Relaxed surfaces of CoTc3Ge4 (R3)

Miller indices refer to the conventional cell with roughly a = 6.9 Å, c = 8.4 Å. A slab's termination, or an adsorbate's site, needn't be the most stable one. Unless it was free, the lattice is the bulk crystal's, which may come from another functional.

A (10-11) slab (8 Co, 32 Ge and 24 Tc atoms), relaxed in r2SCAN with the first 32 atoms held:
64
Lattice="6.8233 0 0 0 13.6672 0 0 0 22.801" pbc="T T F"
Tc 1.721 0.826 9.619
Tc 5.132 4.242 9.619
Tc 1.721 7.659 9.619
Tc 5.132 11.076 9.619
Ge 6.212 1.677 9.774
Ge 2.8 5.094 9.774
Ge 6.212 8.511 9.774
Ge 2.8 11.928 9.774
Ge 3.412 2.425 10.685
Ge 0 5.842 10.685
Ge 3.412 9.259 10.685
Ge 0 12.675 10.685
Tc 4.302 0.026 10.753
Tc 0.89 3.442 10.753
Tc 4.302 6.859 10.753
Tc 0.89 10.276 10.753
Co 0 0.942 12.048
Co 3.412 4.358 12.048
Co 0 7.775 12.048
Co 3.412 11.192 12.048
Ge 2.283 0.009 12.139
Ge 5.694 3.426 12.139
Ge 2.283 6.842 12.139
Ge 5.694 10.259 12.139
Ge 1.741 2.815 13.004
Ge 5.152 6.232 13.004
Ge 1.741 9.649 13.004
Ge 5.152 13.065 13.004
Tc 4.213 1.724 13.188
Tc 0.801 5.141 13.188
Tc 4.213 8.558 13.188
Tc 0.801 11.975 13.188
Ge 5.919 3.256 7.327
Ge 2.513 6.665 7.336
Ge 5.919 10.09 7.327
Ge 2.513 13.499 7.336
Co 0.115 0.899 7.568
Co 3.525 4.315 7.568
Co 0.115 7.733 7.568
Co 3.525 11.149 7.568
Ge 1.742 2.769 7.998
Ge 5.161 6.184 8
Ge 1.742 9.603 7.998
Ge 5.161 13.017 8
Tc 4.159 1.693 8.345
Tc 0.75 5.109 8.347
Tc 4.159 8.527 8.345
Tc 0.75 11.943 8.347
Tc 1.662 0.79 14.417
Tc 5.071 4.209 14.42
Tc 1.662 7.624 14.417
Tc 5.071 11.042 14.42
Ge 6.23 1.822 14.766
Ge 2.82 5.24 14.77
Ge 6.23 8.655 14.766
Ge 2.82 12.073 14.77
Tc 4.333 0.284 15.29
Tc 0.922 3.701 15.285
Tc 4.333 7.117 15.29
Tc 0.922 10.535 15.285
Ge 3.165 2.544 15.586
Ge 6.573 5.956 15.593
Ge 3.165 9.377 15.586
Ge 6.573 12.789 15.593

A (10-11) slab (8 Co, 32 Ge and 24 Tc atoms), relaxed in r2SCAN with the first 32 atoms held:
64
Lattice="6.8233 0 0 0 13.6672 0 0 0 22.801" pbc="T T F"
Ge 3.165 2.544 5.965
Ge 6.573 5.956 5.958
Ge 3.165 9.377 5.965
Ge 6.573 12.789 5.958
Tc 4.333 0.284 6.261
Tc 0.922 3.701 6.266
Tc 4.333 7.117 6.261
Tc 0.922 10.535 6.266
Ge 6.23 1.822 6.785
Ge 2.82 5.24 6.781
Ge 6.23 8.655 6.785
Ge 2.82 12.073 6.781
Tc 1.662 0.79 7.134
Tc 5.071 4.209 7.131
Tc 1.662 7.624 7.134
Tc 5.071 11.042 7.131
Tc 4.213 1.724 8.363
Tc 0.801 5.141 8.363
Tc 4.213 8.558 8.363
Tc 0.801 11.975 8.363
Ge 1.741 2.815 8.546
Ge 5.152 6.232 8.546
Ge 1.741 9.649 8.546
Ge 5.152 13.065 8.546
Ge 2.283 0.009 9.412
Ge 5.694 3.426 9.412
Ge 2.283 6.842 9.412
Ge 5.694 10.259 9.412
Co 0 0.942 9.503
Co 3.412 4.358 9.503
Co 0 7.775 9.503
Co 3.412 11.192 9.503
Tc 4.297 0.075 10.761
Tc 0.88 3.483 10.769
Tc 4.297 6.908 10.761
Tc 0.88 10.317 10.769
Ge 3.393 2.466 10.943
Ge 6.805 5.88 10.926
Ge 3.393 9.299 10.943
Ge 6.805 12.714 10.926
Ge 6.136 1.757 11.718
Ge 2.731 5.178 11.703
Ge 6.136 8.59 11.718
Ge 2.731 12.012 11.703
Tc 1.696 0.863 11.914
Tc 5.125 4.295 11.948
Tc 1.696 7.697 11.914
Tc 5.125 11.129 11.948
Tc 4.146 1.715 13.24
Tc 0.774 5.134 13.244
Tc 4.146 8.548 13.24
Tc 0.774 11.968 13.244
Ge 5.172 6.244 13.542
Ge 5.172 13.078 13.542
Ge 1.715 2.777 13.554
Ge 1.715 9.611 13.554
Co 3.514 4.356 13.932
Co 3.514 11.19 13.932
Co 0.113 0.94 13.962
Co 0.113 7.774 13.962
Ge 5.892 3.305 14.217
Ge 2.481 6.776 14.2
Ge 5.892 10.139 14.217
Ge 2.481 13.609 14.2

A (10-11) slab with N added as an adsorbate (8 Co, 32 Ge, 1 N and 24 Tc atoms, net moment 0.5 μB), relaxed in r2SCAN with the first 32 atoms held:
65
Lattice="6.8233 0 0 0 13.6672 0 0 0 22.801" pbc="T T F"
Ge 5.919 3.256 6.077
Ge 2.513 6.665 6.086
Ge 5.919 10.09 6.077
Ge 2.513 13.499 6.086
Co 0.115 0.899 6.318
Co 3.525 4.315 6.318
Co 0.115 7.733 6.318
Co 3.525 11.149 6.318
Ge 1.742 2.769 6.748
Ge 1.742 9.603 6.748
Ge 5.161 6.184 6.75
Ge 5.161 13.017 6.75
Tc 4.159 1.693 7.095
Tc 0.75 5.109 7.097
Tc 4.159 8.527 7.095
Tc 0.75 11.943 7.097
Tc 1.721 0.826 8.369
Tc 5.132 4.242 8.369
Tc 1.721 7.659 8.369
Tc 5.132 11.076 8.369
Ge 6.212 1.677 8.524
Ge 2.8 5.094 8.524
Ge 6.212 8.511 8.524
Ge 2.8 11.928 8.524
Ge 3.412 2.425 9.435
Ge 0 5.842 9.435
Ge 3.412 9.259 9.435
Ge 0 12.675 9.435
Tc 4.302 0.026 9.503
Tc 0.89 3.442 9.503
Tc 4.302 6.859 9.503
Tc 0.89 10.276 9.503
Co 0.011 0.941 10.769
Co 3.432 4.356 10.762
Co 0.013 7.764 10.781
Co 3.414 11.205 10.752
Ge 5.716 3.404 10.898
Ge 2.327 6.79 10.926
Ge 5.692 10.231 10.882
Ge 2.306 13.625 10.893
Ge 1.808 2.747 11.704
Ge 5.166 6.202 11.745
Ge 1.807 9.588 11.691
Ge 5.2 12.994 11.721
Tc 4.232 1.712 11.979
Tc 0.821 5.105 11.969
Tc 4.238 8.547 11.951
Tc 0.816 11.947 12.005
Tc 1.652 0.761 13.171
Tc 5.054 4.201 13.188
Tc 1.663 7.636 13.177
Tc 5.05 11.003 13.204
Ge 6.188 8.502 13.465
Ge 6.194 1.785 13.666
Ge 2.797 5.246 13.669
Ge 2.723 12.045 13.842
Tc 4.289 0.22 13.992
Tc 0.922 3.625 13.99
Tc 0.802 10.483 13.951
Ge 3.189 9.404 14.189
Ge 3.192 2.551 14.308
Ge 6.71 5.91 14.296
Ge 6.615 12.838 14.337
Tc 4.318 7.011 14.528
N 4.372 7.192 16.137

A (10-11) slab with N added as an adsorbate (8 Co, 32 Ge, 1 N and 24 Tc atoms, net moment 1.3 μB), relaxed in r2SCAN with the first 32 atoms held:
65
Lattice="6.8233 0 0 0 13.6672 0 0 0 22.801" pbc="T T F"
Ge 5.919 3.256 6.077
Ge 2.513 6.665 6.086
Ge 5.919 10.09 6.077
Ge 2.513 13.499 6.086
Co 0.115 0.899 6.318
Co 3.525 4.315 6.318
Co 0.115 7.733 6.318
Co 3.525 11.149 6.318
Ge 1.742 2.769 6.748
Ge 1.742 9.603 6.748
Ge 5.161 6.184 6.75
Ge 5.161 13.017 6.75
Tc 4.159 1.693 7.095
Tc 0.75 5.109 7.097
Tc 4.159 8.527 7.095
Tc 0.75 11.943 7.097
Tc 1.721 0.826 8.369
Tc 5.132 4.242 8.369
Tc 1.721 7.659 8.369
Tc 5.132 11.076 8.369
Ge 6.212 1.677 8.524
Ge 2.8 5.094 8.524
Ge 6.212 8.511 8.524
Ge 2.8 11.928 8.524
Ge 3.412 2.425 9.435
Ge 0 5.842 9.435
Ge 3.412 9.259 9.435
Ge 0 12.675 9.435
Tc 4.302 0.026 9.503
Tc 0.89 3.442 9.503
Tc 4.302 6.859 9.503
Tc 0.89 10.276 9.503
Co 0.02 0.936 10.789
Co 3.432 4.365 10.751
Co 0.014 7.772 10.765
Co 3.432 11.184 10.768
Ge 5.684 3.371 10.892
Ge 2.306 6.803 10.897
Ge 5.714 10.218 10.886
Ge 2.297 13.619 10.883
Ge 1.823 2.786 11.696
Ge 5.216 6.142 11.702
Ge 1.809 9.597 11.723
Ge 5.184 13.01 11.703
Tc 0.805 11.945 11.945
Tc 4.218 1.691 12.026
Tc 0.809 5.127 11.975
Tc 4.248 8.522 11.979
Tc 1.735 0.816 13.143
Tc 5.094 4.162 13.219
Tc 1.648 7.61 13.174
Tc 5.093 11.025 13.169
Ge 6.266 1.669 13.391
Ge 2.844 12.041 13.496
Ge 6.22 8.668 13.675
Ge 2.724 5.254 13.795
Tc 0.831 3.668 13.954
Tc 4.331 7.051 13.966
Tc 0.991 10.468 14.04
Tc 4.374 0.2 14.285
Ge 3.242 2.626 14.329
Ge 6.638 6.02 14.342
Ge 3.207 9.329 14.331
Ge 6.687 12.718 14.299
N 4.072 1.229 15.609

A (10-11) slab with O added as an adsorbate (8 Co, 32 Ge, 1 O and 24 Tc atoms, net moment 0.4 μB), relaxed in r2SCAN with the first 32 atoms held:
65
Lattice="6.8233 0 0 0 13.6672 0 0 0 22.801" pbc="T T F"
Ge 5.919 3.256 6.077
Ge 2.513 6.665 6.086
Ge 5.919 10.09 6.077
Ge 2.513 13.499 6.086
Co 0.115 0.899 6.318
Co 3.525 4.315 6.318
Co 0.115 7.733 6.318
Co 3.525 11.149 6.318
Ge 1.742 2.769 6.748
Ge 1.742 9.603 6.748
Ge 5.161 6.184 6.75
Ge 5.161 13.017 6.75
Tc 4.159 1.693 7.095
Tc 0.75 5.109 7.097
Tc 4.159 8.527 7.095
Tc 0.75 11.943 7.097
Tc 1.721 0.826 8.369
Tc 5.132 4.242 8.369
Tc 1.721 7.659 8.369
Tc 5.132 11.076 8.369
Ge 6.212 1.677 8.524
Ge 2.8 5.094 8.524
Ge 6.212 8.511 8.524
Ge 2.8 11.928 8.524
Ge 3.412 2.425 9.435
Ge 0 5.842 9.435
Ge 3.412 9.259 9.435
Ge 0 12.675 9.435
Tc 4.302 0.026 9.503
Tc 0.89 3.442 9.503
Tc 4.302 6.859 9.503
Tc 0.89 10.276 9.503
Co 0.011 0.943 10.771
Co 3.428 4.345 10.777
Co 0.026 7.778 10.787
Co 3.424 11.202 10.756
Ge 5.712 3.395 10.899
Ge 2.307 6.801 10.905
Ge 5.693 10.214 10.882
Ge 2.304 13.643 10.897
Ge 1.798 2.759 11.744
Ge 5.183 6.222 11.725
Ge 1.809 9.602 11.698
Ge 5.209 12.984 11.707
Tc 0.805 5.116 11.916
Tc 4.239 1.698 11.989
Tc 4.225 8.543 11.975
Tc 0.806 11.945 11.972
Tc 1.623 0.744 13.18
Tc 5.098 4.246 13.177
Tc 1.735 7.663 13.19
Tc 5.068 10.999 13.202
Ge 2.821 5.202 13.448
Ge 6.201 8.467 13.446
Ge 6.199 1.847 13.677
Ge 2.724 12.041 13.72
Tc 4.322 0.208 13.974
Tc 0.806 10.451 13.967
Tc 0.998 3.602 14.068
Ge 3.233 9.455 14.241
Ge 3.193 2.458 14.346
Ge 6.8 5.905 14.252
Ge 6.63 12.815 14.33
Tc 4.319 6.933 14.431
O 4.335 7.095 16.092

A (10-11) slab with O added as an adsorbate (8 Co, 32 Ge, 1 O and 24 Tc atoms, net moment 0.9 μB), relaxed in r2SCAN with the first 32 atoms held:
65
Lattice="6.8233 0 0 0 13.6672 0 0 0 22.801" pbc="T T F"
Ge 5.919 3.256 6.077
Ge 2.513 6.665 6.086
Ge 5.919 10.09 6.077
Ge 2.513 13.499 6.086
Co 0.115 0.899 6.318
Co 3.525 4.315 6.318
Co 0.115 7.733 6.318
Co 3.525 11.149 6.318
Ge 1.742 2.769 6.748
Ge 1.742 9.603 6.748
Ge 5.161 6.184 6.75
Ge 5.161 13.017 6.75
Tc 4.159 1.693 7.095
Tc 0.75 5.109 7.097
Tc 4.159 8.527 7.095
Tc 0.75 11.943 7.097
Tc 1.721 0.826 8.369
Tc 5.132 4.242 8.369
Tc 1.721 7.659 8.369
Tc 5.132 11.076 8.369
Ge 6.212 1.677 8.524
Ge 2.8 5.094 8.524
Ge 6.212 8.511 8.524
Ge 2.8 11.928 8.524
Ge 3.412 2.425 9.435
Ge 0 5.842 9.435
Ge 3.412 9.259 9.435
Ge 0 12.675 9.435
Tc 4.302 0.026 9.503
Tc 0.89 3.442 9.503
Tc 4.302 6.859 9.503
Tc 0.89 10.276 9.503
Co 0.016 0.944 10.79
Co 3.433 4.362 10.755
Co 0.012 7.773 10.764
Co 3.427 11.18 10.772
Ge 5.682 3.377 10.884
Ge 2.302 6.801 10.891
Ge 5.713 10.209 10.879
Ge 2.288 13.627 10.866
Ge 1.825 2.802 11.7
Ge 5.217 6.15 11.699
Ge 1.794 9.582 11.722
Ge 5.198 13.011 11.712
Tc 0.815 11.949 11.94
Tc 4.207 1.69 12.027
Tc 0.799 5.13 11.968
Tc 4.245 8.524 11.99
Tc 1.757 0.824 13.139
Tc 5.072 4.167 13.199
Tc 1.639 7.591 13.17
Tc 5.116 11.018 13.156
Ge 6.279 1.683 13.345
Ge 2.864 12.011 13.456
Ge 2.736 5.239 13.719
Ge 6.225 8.652 13.686
Tc 0.85 3.652 13.976
Tc 4.33 7.056 13.974
Tc 0.986 10.472 14.031
Tc 4.369 0.153 14.226
Ge 3.242 2.654 14.338
Ge 6.62 5.976 14.341
Ge 3.184 9.308 14.349
Ge 6.691 12.753 14.278
O 4.092 1.338 15.553

A (10-11) slab (8 Co, 32 Ge and 24 Tc atoms, net moment 0.1 μB), relaxed in r2SCAN with the first 32 atoms held:
64
Lattice="6.8233 0 0 0 13.6672 0 0 0 22.801" pbc="T T F"
Ge 5.919 3.256 6.077
Ge 2.513 6.665 6.086
Ge 5.919 10.09 6.077
Ge 2.513 13.499 6.086
Co 0.115 0.899 6.318
Co 3.525 4.315 6.318
Co 0.115 7.733 6.318
Co 3.525 11.149 6.318
Ge 1.742 2.769 6.748
Ge 1.742 9.603 6.748
Ge 5.161 6.184 6.75
Ge 5.161 13.017 6.75
Tc 4.159 1.693 7.095
Tc 0.75 5.109 7.097
Tc 4.159 8.527 7.095
Tc 0.75 11.943 7.097
Tc 1.721 0.826 8.369
Tc 5.132 4.242 8.369
Tc 1.721 7.659 8.369
Tc 5.132 11.076 8.369
Ge 6.212 1.677 8.524
Ge 2.8 5.094 8.524
Ge 6.212 8.511 8.524
Ge 2.8 11.928 8.524
Ge 3.412 2.425 9.435
Ge 0 5.842 9.435
Ge 3.412 9.259 9.435
Ge 0 12.675 9.435
Tc 4.302 0.026 9.503
Tc 0.89 3.442 9.503
Tc 4.302 6.859 9.503
Tc 0.89 10.276 9.503
Co 0.001 0.934 10.779
Co 3.422 4.357 10.772
Co 0.001 7.767 10.783
Co 3.426 11.198 10.77
Ge 5.701 3.379 10.87
Ge 2.279 6.783 10.858
Ge 5.698 10.216 10.866
Ge 2.282 13.626 10.857
Ge 1.817 2.754 11.705
Ge 5.206 6.153 11.733
Ge 1.819 9.593 11.692
Ge 5.215 12.987 11.73
Tc 4.215 8.522 11.95
Tc 4.218 1.684 11.958
Tc 0.814 5.11 11.99
Tc 0.817 11.945 11.982
Tc 1.7 0.755 13.143
Tc 1.728 7.612 13.134
Tc 5.071 4.137 13.163
Tc 5.082 10.967 13.168
Ge 6.285 8.569 13.41
Ge 6.274 1.765 13.466
Ge 2.85 5.232 13.563
Ge 2.844 12.041 13.574
Tc 4.374 0.234 14.036
Tc 0.95 3.666 14.006
Tc 0.927 10.487 13.985
Tc 4.38 7.078 14.051
Ge 3.184 2.488 14.344
Ge 3.197 9.358 14.34
Ge 6.554 5.86 14.394
Ge 6.57 12.723 14.376
